Relaxed structures from a DFT study of these cases:
- N on O's site with added H near the interface of amorphous Al2O3 on bixbyite In2O3(001)
- N on O's site near the interface of amorphous Al2O3 on bixbyite In2O3(001)

They can include metastable forms and reference structures, such as a clean host or a free molecule. Learned potentials proposed many of the starting structures, and made any amorphous part.

A periodic cell (Al44In48NO137, charge +3, net moment 2 μB), relaxed in HSE06:
230
Lattice="10.1571 0 0 0 10.1571 0 0 0 26.5713" pbc="T T T"
O 6.473 4.025 0.154
O 1.971 4.515 0.29
O 3.883 9.496 0.355
In 2.689 7.801 0.963
In 7.885 2.709 1.113
In 0.096 4.967 1.093
In 0.225 9.861 1.081
In 5.305 0.584 1.243
In 7.63 7.777 1.154
In 2.725 2.798 1.252
In 5.373 5.449 1.275
O 9.321 1.263 2.098
O 1.206 6.449 2.146
O 6.327 9.111 2.131
O 4.208 4.059 2.24
O 4.018 6.81 2.332
O 1.724 9.187 2.418
O 8.752 4.148 2.479
O 6.808 6.365 2.528
O 9.087 8.687 2.476
O 3.678 1.352 2.552
O 6.51 1.748 2.62
O 1.387 3.642 2.694
In 7.831 0.144 3.315
In 2.661 5.261 3.307
In 0.488 7.776 3.641
In 9.986 2.689 3.672
In 5.526 7.784 3.657
In 4.927 2.692 3.752
In 2.672 0.173 3.985
In 7.802 5.24 4.048
O 1.353 1.714 4.843
O 6.446 3.7 4.821
O 9.116 6.823 4.801
O 4.017 8.745 4.768
O 8.752 1.284 4.865
O 3.662 4.156 4.91
O 1.737 6.371 4.886
O 6.798 9.212 4.855
O 6.325 6.458 5.232
O 1.262 9.125 5.208
O 4.103 1.355 5.282
O 9.209 4.047 5.256
In 0.157 0.506 6.196
In 2.688 2.724 6.203
In 7.781 2.709 6.194
In 5.219 4.922 6.206
In 0.164 5.602 6.195
In 2.676 7.797 6.194
In 7.76 7.795 6.182
In 5.233 9.982 6.184
O 6.343 1.375 7.177
O 1.268 4.071 7.206
O 4.099 6.454 7.197
O 9.195 9.134 7.177
O 6.79 4.131 7.544
O 8.744 6.383 7.546
O 1.713 1.3 7.603
O 9.112 1.739 7.628
O 6.416 8.771 7.62
O 3.642 9.22 7.567
O 4.015 3.684 7.673
O 1.351 6.846 7.659
In 7.763 0.18 8.351
In 2.683 5.265 8.392
In 0.492 2.712 8.716
In 5.568 2.715 8.714
In 4.861 7.812 8.706
In 9.962 7.804 8.724
In 7.764 5.254 9.034
In 2.671 0.186 9.099
O 9.112 3.671 9.85
O 6.401 6.829 9.812
O 6.802 1.288 9.926
O 4.023 1.762 9.947
O 8.727 9.239 9.919
O 1.709 4.145 9.966
O 3.632 6.4 9.966
O 1.318 8.78 9.973
O 6.35 4.062 10.286
O 9.182 6.448 10.301
O 4.068 9.175 10.345
O 1.249 1.38 10.395
In 5.235 0.546 11.238
In 7.764 2.724 11.222
In 0.136 4.892 11.221
In 5.221 5.603 11.193
In 7.739 7.795 11.181
In 2.67 2.754 11.284
In 2.694 7.827 11.287
In 0.089 10.011 11.279
O 4.095 4.12 12.213
O 1.256 6.42 12.235
O 6.296 9.128 12.186
O 9.152 1.367 12.393
O 6.802 6.32 12.542
O 6.401 1.817 12.63
O 8.752 4.132 12.588
O 9.08 8.762 12.623
O 4.011 6.925 12.734
O 3.606 1.407 12.845
O 1.374 3.661 12.796
O 1.621 9.174 12.899
In 7.655 0.13 13.374
In 2.674 5.355 13.444
In 0.338 7.622 13.712
In 9.94 2.772 13.824
In 4.914 2.869 13.755
In 5.667 7.657 13.756
In 7.848 5.272 14.101
In 2.469 0.368 14.169
O 8.848 6.966 14.786
O 3.796 4.399 14.886
O 6.883 8.987 14.852
O 6.593 3.636 15.038
O 1.706 6.676 15.045
O 0.823 1.271 15.125
O 8.433 1.215 15.197
O 5.573 1.337 15.216
N 4.011 8.915 15.181
O 9.235 4.075 15.306
O 6.185 6.226 15.303
Al 7.04 2.081 15.779
Al 7.943 8.039 15.859
O 3.661 8.071 15.991
Al 4.685 0.297 16.235
Al 9.714 0.513 16.212
O 3.122 1.084 16.203
O 1.504 3.784 16.29
Al 6.02 4.796 16.28
Al 3.126 4.526 16.487
O 9.303 9.018 16.62
Al 10.07 4.657 16.711
Al 1.761 2.047 16.795
Al 1.649 6.968 16.788
O 4.706 3.912 17.162
O 0.018 6.364 17.209
O 7.469 4.85 17.392
O 7.219 7.687 17.411
O 7.214 2.032 17.534
O 0.444 1.157 17.612
O 2.822 5.88 17.582
O 5.531 9.882 17.594
O 1.442 8.383 17.865
O 9.715 3.837 18.301
Al 9.829 8.112 18.29
O 2.435 2.837 18.377
Al 7.939 3.404 18.445
Al 7.647 6.307 18.402
Al 5.841 8.241 18.594
Al 4.184 3.143 18.669
Al 6.455 0.788 18.766
O 4.095 7.906 18.86
O 6.2 6.545 19.314
Al 2.567 8.675 19.251
Al 0.682 0.696 19.352
O 4.927 1.703 19.366
Al 1.058 3.6 19.372
Al 3.308 6.161 19.444
O 8.931 6.947 19.451
O 9.66 9.518 19.493
O 6.751 9.383 19.624
O 2.386 0.219 19.674
O 6.855 3.869 19.708
O 4.259 4.537 19.69
O 7.681 1.437 19.992
O 0.312 2.207 20.207
O 1.834 4.934 20.165
O 2.075 7.331 20.245
Al 5.955 5.332 20.601
Al 8.203 9.822 20.663
Al 3.955 0.982 20.825
Al 6.538 2.574 20.972
O 4.304 6.3 21.171
Al 8.602 6.795 21.274
O 3.122 2.472 21.488
Al 3.756 4.212 21.472
Al 1.67 6.178 21.64
O 5.567 1.243 21.744
Al 9.335 2.281 21.654
O 7.337 5.681 21.684
O 5.491 3.961 21.807
O 7.909 8.379 21.791
O 3.731 9.523 21.752
O 9.219 0.525 21.967
O 10.074 6.124 22.011
O 7.814 2.963 22.111
Al 4.011 7.737 22.203
O 0.192 3.421 22.533
O 2.51 4.684 22.619
Al 1.863 2.875 22.84
O 2.417 7.371 22.837
O 1.507 0.992 22.927
Al 6.974 4.249 23.122
Al 2.944 0.01 23.212
Al 0.029 0.081 23.407
Al 9.993 4.983 23.434
Al 6.961 8.324 23.357
Al 5.75 1.206 23.506
O 5.244 7.771 23.47
O 0.138 8.583 23.952
O 6.935 10.054 23.974
O 4.119 0.945 24.112
O 6.183 2.761 24.163
O 8.456 4.711 24.17
O 6.157 5.436 24.153
O 7.979 7.421 24.44
Al 1.782 7.713 24.548
O 1.697 3.179 24.605
O 0.914 5.886 24.555
O 2.518 9.365 24.656
O 9.514 1.089 24.753
Al 4.855 6.361 24.91
Al 2.361 4.9 25.204
O 4.137 4.599 25.284
Al 7.513 5.852 25.263
Al 7.956 0.384 25.381
O 3.162 6.819 25.449
Al 9.476 7.817 25.414
Al 0.496 2.281 25.58
Al 5.286 3.279 25.595
Al 3.238 0.493 25.763
O 6.048 6.736 26.293
O 0.911 8.095 26.325
O 8.647 9.19 26.32
O 4.23 2.019 26.434
O 1.604 1.189 26.53
O 6.956 1.199 26.508
O 8.815 6.379 26.543
O 9.604 3.247 26.556

A periodic cell (Al44In48NO137, charge +3, net moment 2 μB), relaxed in HSE06:
230
Lattice="10.1571 0 0 0 10.1571 0 0 0 26.5713" pbc="T T T"
O 6.476 4.03 0.149
O 1.972 4.517 0.287
O 3.885 9.497 0.351
In 2.69 7.803 0.96
In 7.886 2.71 1.109
In 0.097 4.968 1.092
In 0.226 9.863 1.078
In 5.306 0.585 1.238
In 2.724 2.799 1.249
In 7.631 7.778 1.152
In 5.373 5.451 1.272
O 9.32 1.264 2.092
O 1.206 6.45 2.139
O 6.326 9.111 2.125
O 4.208 4.059 2.235
O 4.017 6.81 2.327
O 1.723 9.188 2.412
O 3.676 1.351 2.546
O 8.751 4.148 2.475
O 6.808 6.366 2.523
O 9.087 8.689 2.472
O 6.509 1.748 2.614
O 1.384 3.643 2.688
In 7.829 0.143 3.31
In 2.66 5.261 3.301
In 0.485 7.774 3.635
In 4.924 2.69 3.747
In 9.984 2.687 3.667
In 5.525 7.783 3.651
In 2.67 0.171 3.978
In 7.798 5.237 4.042
O 1.349 1.709 4.833
O 6.443 3.696 4.814
O 9.113 6.819 4.793
O 4.013 8.742 4.758
O 6.794 9.209 4.848
O 8.749 1.281 4.858
O 3.658 4.15 4.903
O 1.733 6.366 4.876
O 9.204 4.042 5.249
O 6.321 6.454 5.224
O 1.258 9.121 5.199
O 4.1 1.351 5.275
In 0.152 0.501 6.188
In 2.683 2.718 6.195
In 7.776 2.703 6.187
In 5.215 4.916 6.198
In 0.159 5.596 6.185
In 2.672 7.793 6.183
In 7.755 7.789 6.174
In 5.228 9.976 6.177
O 6.338 1.367 7.169
O 1.26 4.062 7.197
O 4.093 6.449 7.181
O 9.188 9.128 7.165
O 6.784 4.122 7.536
O 8.737 6.374 7.536
O 1.706 1.294 7.59
O 9.104 1.732 7.621
O 1.344 6.838 7.641
O 6.411 8.764 7.613
O 3.637 9.213 7.555
O 4.009 3.678 7.663
In 7.757 0.172 8.344
In 2.674 5.257 8.374
In 0.482 2.705 8.71
In 5.56 2.703 8.704
In 4.855 7.802 8.694
In 9.956 7.795 8.708
In 7.761 5.24 9.025
In 2.661 0.177 9.086
O 9.103 3.659 9.848
O 6.395 6.812 9.797
O 6.792 1.275 9.922
O 4.016 1.75 9.929
O 3.621 6.389 9.938
O 1.309 8.77 9.944
O 8.721 9.228 9.908
O 1.699 4.145 9.958
O 6.343 4.045 10.275
O 9.183 6.437 10.289
O 4.055 9.163 10.334
O 1.238 1.375 10.38
In 5.222 0.531 11.227
In 7.749 2.707 11.22
In 0.126 4.883 11.218
In 5.211 5.584 11.171
In 7.736 7.78 11.165
In 2.664 2.752 11.263
In 2.676 7.812 11.261
In 0.077 10.001 11.267
O 4.095 4.098 12.205
O 1.246 6.413 12.249
O 6.289 9.109 12.161
O 9.135 1.356 12.389
O 6.809 6.298 12.521
O 6.385 1.79 12.639
O 8.733 4.122 12.58
O 9.057 8.745 12.619
O 4.019 6.874 12.666
O 3.588 1.421 12.812
O 1.36 3.656 12.786
O 1.566 9.204 12.826
In 7.64 0.104 13.367
In 2.68 5.344 13.423
In 0.345 7.639 13.717
In 5.663 7.627 13.714
In 4.901 2.841 13.761
In 9.914 2.771 13.81
In 2.412 0.407 14.105
In 7.844 5.268 14.097
N 3.804 8.816 14.695
O 8.855 6.963 14.791
O 6.852 8.955 14.839
O 3.776 4.384 14.876
O 6.577 3.582 15.049
O 0.787 1.286 15.113
O 1.788 6.796 15.054
O 8.394 1.185 15.203
O 5.507 1.271 15.263
O 9.234 4.086 15.293
O 6.177 6.187 15.275
Al 6.986 2.019 15.797
Al 7.932 8.037 15.852
O 3.959 8.682 15.923
Al 9.692 0.516 16.213
O 3.068 1.05 16.19
Al 4.619 0.266 16.341
O 1.5 3.799 16.293
Al 6.026 4.769 16.273
Al 3.126 4.536 16.483
O 9.289 9.018 16.629
Al 10.06 4.657 16.708
Al 1.745 2.054 16.786
Al 1.643 6.978 16.795
O 4.7 3.909 17.157
O 0.025 6.36 17.199
O 7.469 4.853 17.389
O 7.199 7.685 17.402
O 7.216 2.03 17.548
O 0.43 1.165 17.607
O 2.847 5.908 17.564
O 5.556 9.914 17.659
O 1.445 8.392 17.867
O 9.714 3.84 18.299
Al 9.829 8.128 18.292
O 2.435 2.838 18.37
Al 7.94 3.41 18.443
Al 7.64 6.313 18.396
Al 5.853 8.258 18.613
Al 4.182 3.151 18.672
Al 6.479 0.803 18.802
O 4.103 7.921 18.856
Al 0.69 0.707 19.347
O 6.206 6.558 19.326
Al 2.572 8.685 19.252
O 4.938 1.726 19.383
Al 1.059 3.607 19.368
Al 3.321 6.176 19.439
O 8.932 6.956 19.44
O 9.674 9.526 19.501
O 6.778 9.388 19.65
O 2.395 0.231 19.666
O 6.863 3.881 19.711
O 4.263 4.549 19.686
O 7.701 1.453 20.013
O 0.319 2.214 20.205
O 1.837 4.944 20.152
O 2.084 7.339 20.243
Al 5.962 5.342 20.607
Al 8.224 9.823 20.681
Al 3.963 0.994 20.83
Al 6.539 2.588 20.979
O 4.309 6.309 21.169
Al 8.608 6.798 21.27
O 3.125 2.482 21.486
Al 3.759 4.221 21.469
Al 9.332 2.287 21.646
Al 1.675 6.184 21.634
O 5.573 1.251 21.749
O 7.344 5.688 21.688
O 3.735 9.531 21.748
O 5.492 3.971 21.808
O 7.928 8.38 21.801
O 9.229 0.533 21.975
O 10.08 6.127 22.004
O 7.816 2.972 22.118
Al 4.016 7.744 22.202
O 0.193 3.426 22.526
O 2.509 4.694 22.61
Al 1.863 2.882 22.835
O 2.42 7.378 22.833
O 1.515 0.999 22.926
Al 6.98 4.255 23.127
Al 2.949 0.015 23.212
Al 0.039 0.087 23.411
Al 9.997 4.988 23.43
Al 6.969 8.326 23.359
Al 5.756 1.209 23.51
O 5.249 7.778 23.468
O 0.141 8.587 23.951
O 6.942 10.056 23.972
O 4.126 0.946 24.113
O 6.186 2.767 24.163
O 8.462 4.716 24.172
O 6.161 5.442 24.153
O 7.983 7.423 24.444
Al 1.784 7.718 24.545
O 1.698 3.188 24.599
O 0.916 5.892 24.551
O 2.519 9.37 24.654
O 9.52 1.093 24.755
Al 4.858 6.365 24.909
Al 2.362 4.907 25.203
O 4.139 4.604 25.28
Al 7.516 5.854 25.266
Al 7.962 0.386 25.38
O 3.164 6.822 25.445
Al 9.48 7.818 25.414
Al 0.5 2.288 25.578
Al 5.287 3.283 25.594
Al 3.24 0.497 25.761
O 6.049 6.74 26.292
O 0.914 8.098 26.321
O 8.651 9.193 26.319
O 4.232 2.023 26.431
O 1.608 1.195 26.526
O 6.957 1.201 26.502
O 8.818 6.381 26.544
O 9.605 3.25 26.553

A periodic cell (Al44In48NO137, charge +2, net moment 1 μB), relaxed in HSE06:
230
Lattice="10.1571 0 0 0 10.1571 0 0 0 26.5713" pbc="T T T"
O 6.466 4.019 0.157
O 1.965 4.516 0.275
O 3.879 9.495 0.351
In 2.682 7.799 0.958
In 7.88 2.704 1.111
In 0.093 4.961 1.09
In 7.626 7.773 1.148
In 0.219 9.861 1.078
In 5.3 0.583 1.24
In 2.718 2.799 1.245
In 5.365 5.447 1.268
O 9.313 1.259 2.092
O 1.198 6.447 2.136
O 6.32 9.106 2.122
O 4.199 4.057 2.233
O 4.01 6.806 2.321
O 1.716 9.183 2.409
O 3.666 1.349 2.543
O 8.742 4.145 2.474
O 6.801 6.361 2.519
O 9.079 8.684 2.47
O 6.5 1.743 2.615
O 1.372 3.641 2.679
In 7.821 0.137 3.315
In 2.652 5.256 3.304
In 0.475 7.767 3.639
In 9.975 2.685 3.672
In 5.517 7.778 3.653
In 4.912 2.685 3.75
In 2.66 0.166 3.981
In 7.786 5.232 4.046
O 1.338 1.704 4.829
O 6.432 3.69 4.814
O 9.099 6.815 4.792
O 4 8.736 4.75
O 6.782 9.202 4.846
O 8.738 1.279 4.857
O 3.646 4.142 4.898
O 1.719 6.361 4.871
O 9.192 4.037 5.248
O 6.31 6.447 5.219
O 1.245 9.117 5.195
O 4.088 1.344 5.272
In 0.139 0.495 6.196
In 2.67 2.71 6.202
In 7.763 2.698 6.2
In 5.203 4.91 6.205
In 0.143 5.593 6.195
In 2.658 7.786 6.188
In 7.741 7.784 6.184
In 5.214 9.97 6.186
O 6.326 1.362 7.169
O 1.246 4.053 7.193
O 4.078 6.444 7.167
O 9.17 9.122 7.164
O 6.771 4.119 7.538
O 8.715 6.366 7.536
O 3.622 9.208 7.544
O 1.693 1.286 7.582
O 9.093 1.724 7.621
O 1.32 6.828 7.633
O 6.393 8.756 7.611
O 4 3.672 7.655
In 7.739 0.166 8.362
In 2.658 5.247 8.379
In 0.471 2.696 8.723
In 5.546 2.7 8.721
In 4.837 7.794 8.705
In 9.93 7.785 8.725
In 7.739 5.241 9.044
In 2.647 0.168 9.088
O 9.084 3.651 9.847
O 6.376 6.81 9.805
O 6.771 1.279 9.923
O 3.997 1.741 9.914
O 3.604 6.382 9.911
O 1.293 8.761 9.917
O 8.701 9.217 9.912
O 1.683 4.128 9.956
O 6.327 4.05 10.281
O 9.154 6.428 10.297
O 4.038 9.156 10.321
O 1.221 1.364 10.367
In 5.19 0.533 11.25
In 7.733 2.706 11.236
In 0.105 4.868 11.229
In 5.191 5.588 11.202
In 7.699 7.779 11.202
In 2.649 2.73 11.282
In 2.654 7.802 11.257
In 0.073 9.989 11.278
O 4.09 4.061 12.204
O 1.219 6.393 12.236
O 6.267 9.124 12.164
O 9.127 1.353 12.383
O 6.38 1.795 12.641
O 8.716 4.115 12.59
O 6.763 6.338 12.561
O 3.988 6.823 12.606
O 9.049 8.738 12.616
O 3.581 1.399 12.788
O 1.339 3.651 12.778
O 1.56 9.179 12.771
In 7.631 0.106 13.367
In 2.673 5.327 13.408
In 0.352 7.635 13.704
In 9.918 2.748 13.832
In 4.887 2.805 13.788
In 5.552 7.677 13.79
In 2.526 0.267 14.14
In 7.833 5.288 14.094
N 3.933 8.868 14.69
O 8.892 6.947 14.806
O 6.922 8.968 14.836
O 3.79 4.388 14.864
O 1.805 6.783 15.034
O 0.858 1.245 15.087
O 6.592 3.576 15.06
O 8.444 1.226 15.205
O 5.537 1.247 15.266
O 9.266 4.115 15.29
O 6.189 6.194 15.289
Al 7.001 2.008 15.804
Al 7.973 8.046 15.843
O 4.009 8.662 16.014
Al 9.748 0.517 16.185
Al 4.611 0.194 16.316
O 3.143 1.135 16.258
O 1.528 3.818 16.3
Al 6.043 4.772 16.268
Al 3.15 4.561 16.469
O 9.337 9.024 16.615
Al 10.101 4.697 16.695
Al 1.783 2.068 16.777
Al 1.716 7.03 16.77
O 4.715 3.929 17.155
O 0.09 6.4 17.206
O 7.485 4.875 17.388
O 7.24 7.709 17.401
O 0.453 1.186 17.593
O 7.246 2.049 17.558
O 2.882 5.931 17.564
O 5.588 9.942 17.665
O 1.482 8.426 17.864
O 9.738 3.881 18.296
Al 9.868 8.119 18.269
O 2.442 2.856 18.392
Al 7.966 3.443 18.424
Al 7.651 6.334 18.391
Al 5.871 8.29 18.582
Al 4.191 3.155 18.654
Al 6.506 0.817 18.797
O 4.131 7.94 18.889
Al 2.596 8.704 19.248
Al 0.71 0.718 19.323
O 6.218 6.572 19.32
O 4.973 1.759 19.407
Al 1.074 3.62 19.363
Al 3.358 6.199 19.424
O 8.951 6.956 19.437
O 9.702 9.528 19.491
O 6.803 9.395 19.649
O 2.417 0.248 19.679
O 6.898 3.888 19.713
O 4.287 4.559 19.672
O 7.723 1.452 20.035
O 0.323 2.22 20.191
O 1.866 4.939 20.176
O 2.097 7.346 20.231
Al 5.974 5.338 20.587
Al 8.247 9.821 20.666
Al 3.963 1.004 20.82
Al 6.532 2.586 20.965
O 4.311 6.306 21.172
Al 8.614 6.797 21.254
O 3.126 2.49 21.488
Al 3.751 4.239 21.451
Al 9.316 2.284 21.614
Al 1.684 6.191 21.619
O 7.346 5.693 21.688
O 5.569 1.251 21.755
O 5.491 3.974 21.797
O 7.944 8.379 21.798
O 3.742 9.534 21.752
O 9.241 0.533 21.972
O 10.087 6.129 21.994
O 7.806 2.967 22.119
Al 4.019 7.748 22.191
O 0.186 3.421 22.509
O 2.515 4.697 22.626
Al 1.859 2.886 22.823
O 2.423 7.382 22.826
O 1.522 1.002 22.934
Al 6.977 4.258 23.111
Al 2.957 0.018 23.21
Al 6.975 8.326 23.345
Al 0.043 0.092 23.406
Al 10 4.985 23.413
Al 5.76 1.211 23.507
O 5.254 7.776 23.461
O 0.143 8.591 23.95
O 6.944 10.054 23.97
O 4.133 0.941 24.122
O 6.185 2.767 24.166
O 8.464 4.72 24.161
O 6.16 5.438 24.152
O 7.983 7.426 24.44
O 0.909 5.897 24.546
Al 1.784 7.718 24.534
O 1.685 3.19 24.591
O 2.522 9.368 24.65
O 9.519 1.09 24.756
Al 4.858 6.365 24.901
Al 2.358 4.905 25.186
O 4.137 4.603 25.284
Al 7.519 5.857 25.253
Al 7.961 0.381 25.377
O 3.163 6.822 25.435
Al 9.482 7.816 25.409
Al 0.495 2.287 25.573
Al 5.283 3.28 25.593
Al 3.239 0.494 25.759
O 6.048 6.737 26.288
O 0.913 8.098 26.319
O 8.65 9.188 26.317
O 4.228 2.022 26.433
O 1.605 1.195 26.522
O 6.956 1.192 26.504
O 8.816 6.378 26.539
O 9.598 3.244 26.552

A periodic cell (Al44In48NO137, charge +2, net moment 1 μB), relaxed in HSE06:
230
Lattice="10.1571 0 0 0 10.1571 0 0 0 26.5713" pbc="T T T"
O 6.46 4.005 0.168
O 1.966 4.513 0.279
O 3.878 9.491 0.36
In 2.682 7.793 0.961
In 7.88 2.697 1.115
In 0.092 4.957 1.09
In 7.623 7.767 1.148
In 0.219 9.854 1.081
In 5.3 0.579 1.245
In 2.717 2.795 1.248
In 5.364 5.441 1.269
O 9.313 1.253 2.102
O 1.195 6.441 2.146
O 6.319 9.101 2.129
O 4.197 4.055 2.243
O 4.009 6.802 2.327
O 1.714 9.178 2.419
O 8.742 4.141 2.48
O 6.798 6.357 2.526
O 9.077 8.678 2.475
O 3.665 1.346 2.552
O 6.499 1.739 2.624
O 1.373 3.636 2.687
In 7.82 0.133 3.321
In 2.649 5.254 3.311
In 0.474 7.765 3.646
In 9.973 2.683 3.679
In 5.514 7.777 3.659
In 4.911 2.684 3.757
In 2.658 0.165 3.989
In 7.785 5.231 4.052
O 1.336 1.704 4.841
O 6.43 3.691 4.825
O 9.098 6.815 4.804
O 3.999 8.734 4.765
O 8.735 1.278 4.867
O 3.645 4.145 4.911
O 1.719 6.362 4.885
O 6.78 9.202 4.855
O 6.306 6.448 5.231
O 1.242 9.117 5.208
O 4.085 1.345 5.282
O 9.19 4.039 5.259
In 0.136 0.496 6.205
In 2.668 2.714 6.211
In 7.76 2.701 6.209
In 5.2 4.913 6.218
In 0.142 5.594 6.208
In 2.655 7.787 6.203
In 7.738 7.786 6.193
In 5.212 9.972 6.194
O 6.32 1.367 7.181
O 1.247 4.059 7.206
O 4.076 6.445 7.2
O 9.167 9.126 7.181
O 1.691 1.291 7.595
O 9.091 1.728 7.632
O 6.768 4.125 7.553
O 8.713 6.371 7.55
O 6.389 8.76 7.622
O 3.618 9.212 7.56
O 3.997 3.675 7.672
O 1.32 6.83 7.657
In 7.734 0.172 8.371
In 2.66 5.252 8.407
In 0.47 2.701 8.731
In 5.543 2.71 8.737
In 4.833 7.805 8.724
In 9.925 7.79 8.742
In 2.641 0.176 9.102
In 7.729 5.255 9.058
O 6.368 6.829 9.832
O 6.767 1.286 9.933
O 3.99 1.754 9.944
O 9.081 3.66 9.851
O 1.286 8.774 9.932
O 8.687 9.226 9.93
O 1.684 4.123 9.966
O 3.608 6.389 9.966
O 6.322 4.069 10.299
O 9.138 6.439 10.314
O 4.037 9.167 10.336
O 1.217 1.369 10.386
In 7.737 2.723 11.243
In 0.105 4.872 11.229
In 5.194 5.61 11.24
In 7.685 7.795 11.224
In 5.186 0.546 11.267
In 2.641 2.729 11.31
In 2.652 7.821 11.281
In 0.061 9.998 11.292
O 4.072 4.093 12.22
O 1.23 6.398 12.198
O 6.236 9.138 12.223
O 9.126 1.366 12.398
O 6.372 1.827 12.628
O 8.725 4.127 12.602
O 6.752 6.351 12.587
O 9.028 8.755 12.632
O 3.983 6.921 12.726
O 3.578 1.369 12.845
O 1.344 3.654 12.789
O 1.548 9.154 12.788
In 7.619 0.142 13.389
In 2.654 5.338 13.441
In 0.316 7.597 13.681
In 4.88 2.828 13.796
In 9.935 2.76 13.857
In 5.569 7.696 13.855
In 7.833 5.288 14.113
In 2.51 0.203 14.177
O 8.851 6.967 14.804
O 3.826 4.406 14.875
O 6.898 8.997 14.87
O 1.685 6.605 14.977
O 0.895 1.238 15.107
O 6.618 3.634 15.053
O 5.636 1.297 15.196
O 8.489 1.258 15.199
N 3.854 8.987 15.211
O 9.293 4.144 15.307
O 6.158 6.229 15.312
Al 7.064 2.078 15.791
Al 7.98 8.073 15.864
O 3.502 8.109 16.125
Al 4.707 0.231 16.195
Al 9.776 0.525 16.198
O 3.244 1.208 16.271
O 1.556 3.802 16.29
Al 6.029 4.799 16.279
Al 3.164 4.549 16.479
O 9.348 9.036 16.603
Al 0.021 4.762 16.68
Al 1.871 7.13 16.687
Al 1.827 2.063 16.786
O 4.731 3.916 17.159
O 0.179 6.467 17.192
O 7.477 4.888 17.384
O 7.235 7.706 17.401
O 7.262 2.054 17.546
O 0.486 1.188 17.599
O 2.892 5.915 17.568
O 5.57 9.899 17.596
O 1.515 8.467 17.874
O 9.76 3.921 18.277
Al 9.933 8.07 18.256
O 2.451 2.861 18.401
Al 7.988 3.461 18.407
Al 7.654 6.337 18.395
Al 5.859 8.27 18.577
Al 4.201 3.141 18.653
Al 6.492 0.797 18.76
O 4.133 7.931 18.928
Al 0.713 0.705 19.327
O 6.221 6.563 19.323
Al 2.602 8.706 19.273
O 4.975 1.732 19.388
Al 1.077 3.622 19.357
Al 3.342 6.183 19.422
O 8.966 6.934 19.43
O 9.708 9.508 19.479
O 6.787 9.386 19.618
O 2.422 0.253 19.707
O 6.915 3.873 19.706
O 4.3 4.546 19.671
O 7.712 1.423 20.018
O 0.312 2.221 20.177
O 1.883 4.928 20.186
O 2.083 7.338 20.235
Al 5.977 5.317 20.579
Al 8.245 9.811 20.639
Al 3.958 0.995 20.817
Al 6.542 2.564 20.952
O 4.301 6.283 21.18
Al 8.617 6.786 21.246
O 3.13 2.485 21.491
Al 3.754 4.238 21.451
Al 9.325 2.275 21.612
Al 1.688 6.185 21.625
O 5.566 1.242 21.749
O 7.348 5.681 21.684
O 5.498 3.959 21.792
O 7.938 8.371 21.78
O 3.746 9.52 21.757
O 9.247 0.52 21.958
O 10.089 6.12 21.996
O 7.81 2.949 22.114
Al 4.023 7.735 22.191
O 0.192 3.41 22.511
O 2.518 4.687 22.639
Al 1.867 2.878 22.826
O 2.426 7.375 22.832
O 1.526 0.993 22.937
Al 6.977 4.246 23.103
Al 2.96 0.007 23.212
Al 6.978 8.319 23.335
Al 0.042 0.084 23.398
Al 10.003 4.976 23.412
Al 5.759 1.203 23.5
O 5.258 7.763 23.46
O 0.146 8.585 23.953
O 6.944 10.046 23.966
O 4.135 0.933 24.124
O 6.187 2.756 24.168
O 8.466 4.71 24.157
O 6.162 5.425 24.153
O 7.985 7.421 24.434
O 0.909 5.89 24.55
Al 1.787 7.711 24.536
O 1.686 3.18 24.597
O 2.525 9.36 24.656
O 9.517 1.081 24.753
Al 4.861 6.356 24.9
Al 2.359 4.895 25.186
Al 7.524 5.851 25.244
O 4.138 4.595 25.289
Al 7.959 0.373 25.375
O 3.166 6.815 25.44
Al 9.483 7.811 25.408
Al 0.493 2.277 25.573
Al 5.284 3.272 25.592
Al 3.239 0.487 25.761
O 6.052 6.728 26.289
O 0.913 8.092 26.326
O 8.649 9.181 26.319
O 4.227 2.014 26.438
O 1.602 1.187 26.527
O 6.958 1.181 26.51
O 8.816 6.372 26.538
O 9.6 3.235 26.558
